Relaxed crystal structures

ScAlCO (P-3m1), relaxed in r2SCAN:
{"group": "P-3m1", "cell": {"a": 3.254, "c": 10.169}, "sites": [["Sc", "1a", 0, 0, 0], ["Sc", "1b", 0, 0, 0.5], ["O", "2d", "1/3", "2/3", 0.1009], ["Al", "2d", "1/3", "2/3", 0.2847], ["C", "2d", "2/3", "1/3", 0.3557]]}

ZnScAlO4 (R3m), relaxed in r2SCAN:
{"group": "R3m", "cell": {"a": 3.219, "c": 25.29}, "sites": [["Zn", "3a", 0, 0, -0.001], ["Sc", "3a", 0, 0, 0.2139], ["Al", "3a", 0, 0, 0.4333], ["O", "3a", 0, 0, 0.1008], ["O", "3a", 0, 0, 0.3589], ["O", "3a", 0, 0, 0.5073], ["O", "3a", 0, 0, 0.9218]]}

ScAl3C2O2 (R-3m), relaxed in r2SCAN:
{"group": "R-3m", "cell": {"a": 3.183, "c": 29.66}, "sites": [["Sc", "3a", 0, 0, 0], ["Al", "3b", 0, 0, 0.5], ["Al", "6c", 0, 0, 0.2356], ["O", "6c", 0, 0, 0.2982], ["C", "6c", 0, 0, 0.1226]]}

ScAl2O3N (R3m), relaxed in r2SCAN:
{"group": "R3m", "cell": {"a": 3.197, "c": 24.646}, "sites": [["Al", "3a", 0, 0, 0], ["Sc", "3a", 0, 0, 0.2159], ["Al", "3a", 0, 0, 0.4309], ["N", "3a", 0, 0, 0.0792], ["O", "3a", 0, 0, 0.3301], ["O", "3a", 0, 0, 0.5055], ["O", "3a", 0, 0, 0.9226]]}

ScAlN2 (R-3m), relaxed in r2SCAN:
{"group": "R-3m", "cell": {"a": 3.151, "c": 31.72}, "sites": [["Sc", "3a", 0, 0, 0], ["Sc", "3b", 0, 0, 0.5], ["Al", "6c", 0, 0, 0.2412], ["N", "6c", 0, 0, 0.2958], ["N", "6c", 0, 0, 0.1225]]}

ScAl2BO2 (P-3m1), relaxed in r2SCAN:
{"group": "P-3m1", "cell": {"a": 3.397, "c": 7.25}, "sites": [["Sc", "1a", 0, 0, 0], ["B", "1b", 0, 0, 0.5], ["O", "2d", "1/3", "2/3", 0.1298], ["Al", "2d", "1/3", "2/3", 0.3807]]}

ScAlCO (P63mc), relaxed in PBE0:
{"group": "P6_3mc", "cell": {"a": 3.241, "c": 10.149}, "sites": [["Sc", "2b", "1/3", "2/3", 0], ["O", "2a", 0, 0, 0.1064], ["Al", "2a", 0, 0, 0.2834], ["C", "2b", "1/3", "2/3", 0.3622]]}

ScAlCO (R-3m), relaxed in PBEsol:
{"group": "R-3m", "cell": {"a": 3.26, "c": 29.961}, "sites": [["Sc", "3a", 0, 0, 0], ["Sc", "3b", 0, 0, 0.5], ["Al", "6c", 0, 0, 0.2388], ["O", "6c", 0, 0, 0.3003], ["C", "6c", 0, 0, 0.1187]]}
